Relaxed structures: amorphous B55Ca45 oxide

A learned potential made each cell by melting and quenching, and DFT then relaxed it at 0 K.

A cell of the glass, with its volume free (B24Ca20O56), relaxed in r2SCAN+rVV10:
100
Lattice="10.5776 0 0 0 10.5776 0 0 0 10.5776" pbc="T T T"
O 7.409 4.898 0.132
O 3.462 3.792 0.626
O 7.565 1.519 0.714
O 2.71 10.381 0.818
B 2.181 3.416 0.877
O 1.321 5.752 0.919
Ca 10.159 2.082 1.138
B 8.481 5.086 1.056
Ca 3.679 6.09 1.091
O 5.252 8.175 1.281
O 9.303 4.085 1.398
O 8.573 6.369 1.467
O 7.491 9.002 1.452
B 1.743 9.865 1.569
Ca 4.022 1.598 1.67
B 6.153 9.17 1.7
O 0.461 10.447 1.675
O 1.78 2.775 1.983
O 1.883 8.663 2.256
O 5.634 10.295 2.299
O 5.722 2.891 2.553
Ca 10.496 5.318 2.931
Ca 7.211 1.231 2.998
O 5.44 5.225 2.993
B 10.46 10.474 2.955
O 9.475 0.769 3.179
O 10.449 7.563 3.177
Ca 8.217 7.552 3.347
Ca 3.971 9.134 3.29
B 5.349 3.863 3.372
O 3.769 6.814 3.424
O 3.066 0.8 3.514
B 0.932 8.356 3.489
B 5.119 6.421 3.622
O 1.981 5.358 3.994
B 2.494 6.563 4.035
O 0.484 9.726 3.973
Ca 2.354 3.106 4.191
O 8.543 5.445 4.236
O 5.935 7.329 4.164
O 0.131 3.024 4.473
O 1.915 7.758 4.501
O 4.766 3.537 4.609
B 2.898 0.473 4.816
B 7.906 4.587 5.019
O 8.094 9.57 5.183
O 6.53 0.809 5.278
O 3.587 9.972 5.348
B 10.043 3.685 5.433
Ca 10.477 0.87 5.467
O 8.603 3.439 5.485
O 6.644 4.781 5.551
O 2.213 1.305 5.683
B 6.922 10.19 5.665
B 5.327 4.101 5.866
O 4.506 5.36 6.143
B 8.711 8.761 6.178
O 8.373 7.488 6.349
O 0.014 4.473 6.377
Ca 6.155 6.973 6.421
Ca 4.586 1.048 6.703
O 6.225 9.414 6.656
Ca 2.401 8.688 6.793
O 5.375 3.177 6.934
O 9.624 9.44 6.965
B 3.698 5.607 7.21
Ca 7.638 2.498 7.35
O 10.047 1.824 7.492
Ca 9.606 5.998 7.582
O 3.848 6.981 7.658
O 0.611 7.85 7.838
O 2.956 4.763 7.895
B 6.562 9.758 8.015
Ca 1.142 3.511 8.062
B 10.114 8.638 8.067
O 7.065 0.412 8.208
O 3.381 10.245 8.181
O 1.085 0.22 8.269
B 2.423 0.648 8.362
O 7.906 4.684 8.372
B 10.499 1.027 8.518
O 2.786 1.941 8.507
O 6.341 8.84 8.994
Ca 4.431 3.433 9.131
B 3.957 6.881 9.109
O 9.427 8.528 9.232
O 0.158 5.475 9.419
O 6.782 2.966 9.519
B 7.435 4.206 9.526
O 4.92 6.067 9.622
O 9.955 1.02 9.736
O 3.102 7.604 9.871
Ca 4.374 9.662 10.118
Ca 0.793 7.612 10.243
Ca 8.237 10.229 10.168
O 5.301 1.377 10.368
O 1.175 3.613 10.44
B 6.55 1.911 10.497
B 0.816 4.984 10.48
Ca 6.939 7.165 10.543

A cell of the glass, with its volume free (B24Ca19O55), relaxed in r2SCAN+rVV10:
98
Lattice="10.5454 0 0 0 10.5454 0 0 0 10.5454" pbc="T T T"
B 4.961 2.816 0.084
O 6.212 3.273 0.335
O 7.238 8.285 0.492
O 9.518 7.513 0.654
O 3.877 3.164 0.829
B 8.133 7.23 0.778
O 4.836 6.003 0.923
O 9.232 3.726 0.957
O 7.64 6.063 1.114
B 3.812 6.858 1.052
O 2.47 6.29 1.219
O 5.651 0.223 1.263
O 3.962 8.205 1.274
Ca 1.783 8.648 1.693
Ca 3.647 1.151 1.938
O 7.757 0.773 2.221
Ca 9.66 1.882 2.237
B 6.501 0.196 2.354
Ca 5.437 4.309 2.44
Ca 9.319 5.334 2.441
B 1.798 6.056 2.481
Ca 5.966 7.942 2.476
O 1.006 4.985 2.591
O 0.116 10.225 2.617
O 1.351 1.762 2.712
B 1.255 0.405 2.919
O 2.417 10.23 3.206
O 8.234 7.823 3.279
O 1.949 7.06 3.405
O 6.217 10.016 3.502
O 4.911 2.167 3.555
O 3.594 4.135 3.867
O 5.6 6.246 3.857
O 9.399 3.378 4.002
O 7.56 4.871 3.983
Ca 8.685 10.063 4.028
B 3.916 2.841 4.234
Ca 1.295 3.409 4.32
B 8.422 7.433 4.54
B 8.347 3.909 4.65
B 6.596 5.807 4.739
Ca 3.588 6.188 4.887
Ca 1.462 8.91 4.918
O 9.663 7.719 5.132
Ca 4.771 0.318 5.184
O 3.178 2.203 5.211
O 0.012 0.123 5.26
O 7.442 6.893 5.362
O 3.684 8.61 5.37
O 7.935 3.578 5.935
O 6.025 5.051 5.888
O 10.201 5.476 6.049
O 2.031 4.788 6.124
B 1.026 5.64 6.231
O 7.819 10.481 6.2
B 10.097 6.935 6.271
O 1.103 7.068 6.364
B 6.817 4.146 6.509
B 0.102 0.054 6.593
B 4.169 8.343 6.61
O 5.44 1.719 6.799
O 4.048 6.974 7.029
B 8.351 0.74 7.136
Ca 3.767 3.372 7.129
Ca 7.025 8.604 7.169
O 1.075 9.908 7.274
O 9.713 0.746 7.431
O 4.853 9.23 7.357
B 6.436 2.197 7.501
O 9.433 7.349 7.496
O 6.41 3.634 7.742
O 7.593 1.587 7.972
B 8.63 6.509 8.286
B 3.886 6.512 8.366
Ca 1.381 7.931 8.443
O 4.094 5.195 8.648
O 7.383 6.902 8.59
O 2.544 2.333 8.8
O 9.085 5.313 8.81
O 0.913 5.797 8.956
B 10.409 4.987 9.073
Ca 0.749 0.719 9.213
O 3.459 7.444 9.262
O 6.763 9.797 9.258
B 3.371 1.54 9.513
O 4.772 1.886 9.582
O 0.097 3.695 9.561
Ca 6.334 5.274 9.798
Ca 4.621 9.389 9.861
O 8.971 9.437 9.894
B 7.621 9.154 10.024
O 2.949 0.428 10.198
Ca 2.414 4.513 10.188
O 0.666 8.988 10.313
Ca 7.334 1.318 10.419
O 9.683 1.695 10.437
B 9.791 3.061 10.486
B 9.931 8.659 10.512

A cell of the glass, with its volume free (B24Ca20O56), relaxed in r2SCAN+rVV10:
100
Lattice="10.7532 0 0 0 10.7532 0 0 0 10.7532" pbc="T T T"
Ca 8.834 1.799 0.088
O 7.819 6.457 0.239
B 6.124 10.357 0.187
O 9.415 8.241 0.263
O 6.693 9.127 0.296
O 1.404 7.651 0.412
O 10.07 3.641 0.531
O 6.706 0.731 0.633
Ca 2.754 4.353 0.577
Ca 5.622 7.007 0.764
B 8.934 7.134 0.801
O 3.001 1.859 1.156
Ca 0.369 9.658 1.387
B 1.711 7.144 1.639
O 4.104 8.59 1.645
O 9.476 0.452 1.813
O 4.755 4.556 1.794
O 9.377 6.501 1.947
Ca 5.811 2.396 1.977
O 1.763 5.843 1.992
B 3.287 0.923 2.131
O 8.263 2.484 2.241
O 2.521 10.445 2.197
Ca 7.853 9.528 2.336
B 8.621 1.202 2.62
B 2.956 9.134 2.61
Ca 9.758 4.222 2.703
O 1.885 8.166 2.663
B 4.825 8.592 2.864
O 4.315 1.121 2.99
B 5.079 5.121 2.977
O 6.093 8.16 2.987
B 9.869 7.171 3.11
O 6.548 5.201 3.221
O 9.715 8.511 3.206
O 7.983 0.565 3.65
O 3.904 9.02 3.791
O 4.345 5.743 3.909
B 6.974 4.114 4.002
O 10.391 6.372 4.058
O 6.068 3.117 4.221
Ca 2.056 5.669 4.257
O 0.473 3.828 4.366
O 8.228 4.112 4.508
Ca 6.202 6.86 4.865
Ca 4.25 1.938 5.117
B 1.213 2.957 5.093
Ca 7.674 1.921 5.317
O 2.717 0.404 5.355
O 0.66 1.672 5.353
Ca 10.472 8.335 5.438
B 1.412 0.472 5.558
O 2.384 3.346 5.686
O 1.905 7.406 5.72
Ca 9.653 5.137 5.868
O 8.304 7.104 5.912
O 0.662 10.199 6.073
Ca 3.315 9.154 6.185
O 5.877 0.905 6.311
O 5.329 7.966 6.567
O 8.069 0.205 6.961
B 1.659 6.926 6.983
B 6.713 0.252 7.123
O 0.794 5.839 7.126
O 9.819 3.181 7.205
B 8.364 7.579 7.175
Ca 10.142 0.868 7.27
O 7.632 4.246 7.4
B 5.865 7.7 7.742
O 9.513 8.06 7.741
B 8.639 3.369 7.804
Ca 1.424 3.697 7.892
O 7.231 7.624 8.031
O 2.117 7.621 8.083
O 4.564 5.254 8.186
O 3.814 10.266 8.185
O 6.27 10.347 8.321
O 5.65 3.162 8.541
B 4.505 3.913 8.621
B 6.935 3.738 8.663
O 1.02 1.507 8.796
B 4.978 10.344 8.808
O 8.054 2.704 8.88
O 5.075 7.484 8.901
O 3.363 3.389 9.105
B 4.407 6.255 9.115
Ca 0.266 6.977 9.256
Ca 8.293 9.375 9.272
O 9.943 0.173 9.524
B 0.559 0.415 9.529
O 6.962 4.727 9.734
O 9.352 5.268 9.662
Ca 3.066 1.221 9.774
O 0.89 4.771 9.859
Ca 3.023 8.634 9.912
B 8.044 5.433 10.096
O 1.439 10.357 10.187
O 4.879 10.436 10.219
B 10.415 4.484 10.319
O 3.828 6.179 10.318

A cell of the glass, with its volume free (B24Ca20O56), relaxed in r2SCAN+rVV10:
100
Lattice="10.6586 0 0 0 10.6586 0 0 0 10.6586" pbc="T T T"
O 10.049 5.758 0.024
B 7.807 9.05 0.089
O 7.285 10.351 0.139
O 2.55 1.798 0.353
O 0.423 2.88 0.399
O 9.068 8.804 0.506
B 7.191 3.136 0.692
O 3.249 10.208 0.719
O 8.045 4.179 0.802
O 0.93 7.5 0.792
B 4.455 6.421 0.952
O 5.48 5.47 1.137
Ca 7.879 6.487 1.091
Ca 9.205 0.461 1.274
O 5.984 3.16 1.396
Ca 4.576 1.212 1.608
Ca 10.147 4.379 1.796
O 0.656 10.507 1.757
B 5.733 4.424 2.044
O 3.729 6.801 2.091
B 0.973 7.486 2.163
O 5.503 9.703 2.156
Ca 1.422 1.851 2.452
B 1.473 9.908 2.674
O 0.535 6.364 2.846
O 1.537 8.506 2.848
O 9.289 2.34 2.916
O 3.037 4.694 2.894
O 7.752 10.204 2.938
O 8.877 5.973 3.024
B 6.336 10.386 2.962
O 3.492 2.423 3.171
B 3.357 6.01 3.169
O 5.869 4.48 3.35
O 2.348 10.6 3.479
Ca 3.999 8.683 3.63
O 5.851 0.775 3.709
B 9.974 6.338 3.694
O 0.509 3.492 3.804
B 3.395 3.624 3.78
B 9.916 2.977 3.945
B 8.467 9.594 3.975
Ca 7.119 2.59 4.106
O 5.952 7.507 4.098
O 9.762 9.498 4.083
O 3.282 6.556 4.395
O 10.175 6.418 5.017
B 6.922 7.772 4.96
O 7.638 9.02 5.007
Ca 3.752 1.089 5.051
O 9.192 3.329 5.098
O 3.468 3.809 5.117
Ca 1.547 5.22 5.139
Ca 5.286 5.583 5.293
O 4.627 9.647 5.73
O 8.36 1.268 5.9
O 6.596 3.74 6.046
O 7.288 6.916 5.974
Ca 9.794 8.477 6.146
B 8.974 2.394 6.222
Ca 8.627 5.181 6.354
O 5.292 1.768 6.639
Ca 6.679 10.562 6.567
O 2.481 0.537 6.9
B 5.84 2.984 6.897
B 4.345 9.171 6.964
B 2.039 9.91 7.146
O 1.477 5.92 7.242
O 2.991 8.864 7.303
O 0.727 9.605 7.309
O 9.479 2.901 7.38
O 5.216 5.875 7.731
O 9.811 6.528 7.763
Ca 0.511 1.292 7.917
O 5.27 8.948 7.943
O 8.478 9.427 7.914
B 0.468 6.392 7.997
O 5.523 3.548 8.162
B 6.042 4.884 8.186
Ca 7.072 7.456 8.201
Ca 3.285 6.791 8.439
O 7.342 5.11 8.542
O 7.324 0.704 8.632
Ca 3.864 1.83 8.554
B 8.52 10.607 8.62
O 1.767 2.9 9.025
O 9.607 0.4 9.318
O 0.961 6.922 9.274
Ca 9.107 3.819 9.424
O 1.823 0.103 9.518
Ca 0.223 9.226 9.723
B 6.78 0.888 9.967
O 5.38 0.979 10.053
B 1.533 2.6 10.31
O 6.97 8.02 10.384
Ca 5.042 9.259 10.45
B 0.376 6.629 10.507
O 4.226 7.017 10.452
O 7.57 2.054 10.609
B 2.485 0.36 10.653

A cell of the glass, with its volume free (B24Ca19O55), relaxed in r2SCAN+rVV10:
98
Lattice="10.3107 0 0 0 10.3107 0 0 0 10.3107" pbc="T T T"
B 5.849 0.731 0.214
O 9.38 2.573 0.314
B 9.372 1.221 0.474
O 8.624 5.927 0.771
B 3.04 3.993 0.994
O 9.156 8.219 1.041
Ca 0.205 4.257 1.264
B 5.754 5.25 1.311
O 6.292 0.335 1.468
O 2.809 5.348 1.461
B 8.428 7.16 1.504
O 9.945 0.642 1.682
O 3.792 3.087 1.651
Ca 4.621 9.02 1.701
O 6.526 4.263 1.778
Ca 1.117 8.476 1.917
O 2.724 0.051 2.069
B 3.625 6.318 2.111
O 4.995 6.029 2.173
O 7.583 7.271 2.547
O 3.147 7.492 2.538
B 0.228 1.354 2.714
O 0.78 2.573 2.68
Ca 8.009 9.749 2.7
Ca 5.734 2.315 2.797
O 9.291 4.783 3.248
B 2.58 0.168 3.416
O 0.948 6.121 3.502
O 7.747 1.938 3.715
Ca 2.832 3.206 3.768
Ca 7.059 5.377 3.808
B 9.958 5.777 3.826
O 0.071 0.786 3.986
O 5.14 9.499 3.969
O 9.832 8.693 4.099
O 1.762 9.446 4.053
O 3.064 1.11 4.245
O 5.072 4.026 4.212
O 3.172 5.42 4.159
Ca 9.615 2.953 4.609
B 4.523 5.192 4.586
B 1.815 5.676 4.616
B 0.425 9.811 4.56
B 7.304 1.354 4.916
O 9.313 6.482 4.869
B 9.186 7.844 4.975
Ca 3.642 8.056 5.003
O 7.813 10.267 5.022
O 5.832 1.261 5.079
O 1.191 4.415 5.118
B 5.225 10.274 5.087
O 5.211 6.223 5.174
O 1.897 6.642 5.713
O 7.854 4.497 5.92
O 8.386 8.23 6.017
O 0.282 9.957 6.02
O 7.859 2.079 6.153
O 3.027 3.339 6.24
B 7.96 9.572 6.189
O 4.734 9.868 6.32
B 1.643 3.812 6.434
Ca 2.448 0.985 6.459
B 7.862 3.372 6.681
O 0.658 2.843 6.77
B 2.442 6.111 6.882
O 2.253 9.024 6.907
B 0.93 9.165 6.976
Ca 6.094 5.754 7.212
B 3.992 3.093 7.287
Ca 9.742 5.204 7.301
O 5.159 3.746 7.397
O 1.758 4.995 7.404
O 7.713 10.045 7.417
O 3.475 6.629 7.552
Ca 5.952 1.327 7.673
Ca 9.584 1.397 8.016
O 3.735 1.951 8.013
O 8.22 3.432 7.997
O 0.205 8.844 8.132
Ca 4.039 8.775 8.385
O 8.456 6.365 8.708
O 6.018 7.5 8.772
O 1.363 0.393 9.032
Ca 8.225 8.642 9.102
B 1.128 9.364 9.171
O 0.155 5.572 9.648
Ca 2.327 6.087 9.567
B 9.207 6.036 9.785
B 5.358 6.868 9.777
O 8.865 0.361 9.897
O 6.233 1.88 9.918
O 4.847 10.269 9.918
O 1.715 8.477 9.993
Ca 7.436 3.689 10.083
Ca 2.992 1.506 10.198
O 2.257 3.719 10.242
O 5.814 5.583 10.247
O 4.216 7.365 10.288

A cell of the glass, with its volume free (B24Ca20O56), relaxed in r2SCAN+rVV10:
100
Lattice="10.7922 0 0 0 10.7922 0 0 0 10.7922" pbc="T T T"
O 7.804 5.376 0.043
B 8.911 6.405 0.144
O 6.882 0.928 0.162
O 1.052 4.941 0.324
O 2.779 7.559 0.539
O 8.391 7.693 0.524
B 6.934 10.489 0.698
O 5.989 4.113 0.804
B 10.605 4.721 0.78
O 10.039 3.478 0.89
B 6.813 5.244 0.976
O 5.796 9.784 1.02
O 10.459 8.881 1.074
O 8.252 9.993 1.069
O 9.864 5.88 1.216
B 9.014 8.685 1.331
B 4.923 3.808 1.636
O 4.662 2.462 1.796
O 2.991 0.818 1.869
Ca 1.238 6.834 2.043
Ca 3.621 9.457 1.957
B 0.382 9.661 2.043
O 6.777 5.906 2.141
B 3.352 2.036 2.198
O 4.199 4.724 2.324
Ca 6.607 8.12 2.344
O 10.636 0.014 2.529
O 1.507 9.113 2.556
O 8.836 8.447 2.778
O 2.596 2.944 2.926
Ca 8.756 4.75 2.927
Ca 0.246 2.193 3.011
O 8.62 2.37 3.086
Ca 8.438 0.027 3.373
B 3.267 4.216 3.393
O 4.586 7.687 3.366
O 2.184 5.224 3.594
B 9.327 7.538 3.736
O 10.752 4.417 3.803
B 7.616 2.566 4.006
Ca 5.654 5.576 4.118
O 10.656 7.573 4.075
O 4.868 10.588 4.084
O 7.172 3.853 4.31
O 8.465 6.666 4.335
O 6.931 9.375 4.3
B 1.138 4.7 4.357
O 4.03 4.016 4.579
B 4.062 7.83 4.597
Ca 0.824 9.651 4.697
O 7.149 1.539 4.782
O 3.23 9.024 4.845
B 3.679 10.368 4.789
B 5.886 9.941 4.905
O 0.22 1.232 5.205
Ca 4.957 2.078 5.21
O 3.035 0.536 5.425
O 9.436 10.286 5.419
O 1.363 4.497 5.722
O 4.274 7.012 5.653
B 9.909 0.71 5.811
Ca 10.175 6.304 5.944
O 5.638 9.897 6.239
Ca 8.018 3.304 6.512
Ca 3.486 5.019 6.604
Ca 7.862 9.178 6.618
B 0.49 3.872 6.744
O 9.995 4.252 6.732
O 9.371 1.432 6.903
O 5.437 3.566 6.88
O 1.272 9.424 7.012
Ca 1.622 0.992 7.175
O 1.184 7.011 7.233
Ca 3.703 9.051 7.224
O 8.959 7.385 7.541
O 1.149 3.133 7.65
B 0.858 8.282 7.621
B 9.061 0.915 8.202
B 5.843 3.238 8.154
O 8.548 10.466 8.309
O 7.15 3.146 8.485
O 3.362 0.154 8.555
B 9.702 7.357 8.66
O 3.316 4.655 8.817
O 10.774 8.329 8.773
O 3.215 7.965 9.036
O 4.914 2.879 9.126
O 9.506 1.622 9.286
B 3.651 3.481 9.412
Ca 1.839 6.193 9.448
O 1.187 0.422 9.504
B 2.425 10.664 9.499
O 9.64 6.442 9.677
Ca 0.76 2.726 9.908
Ca 9.996 10.213 10.035
O 2.946 2.734 10.289
B 2.984 8.396 10.288
Ca 7.984 2.827 10.516
Ca 4.606 1.063 10.592
O 2.827 9.794 10.559
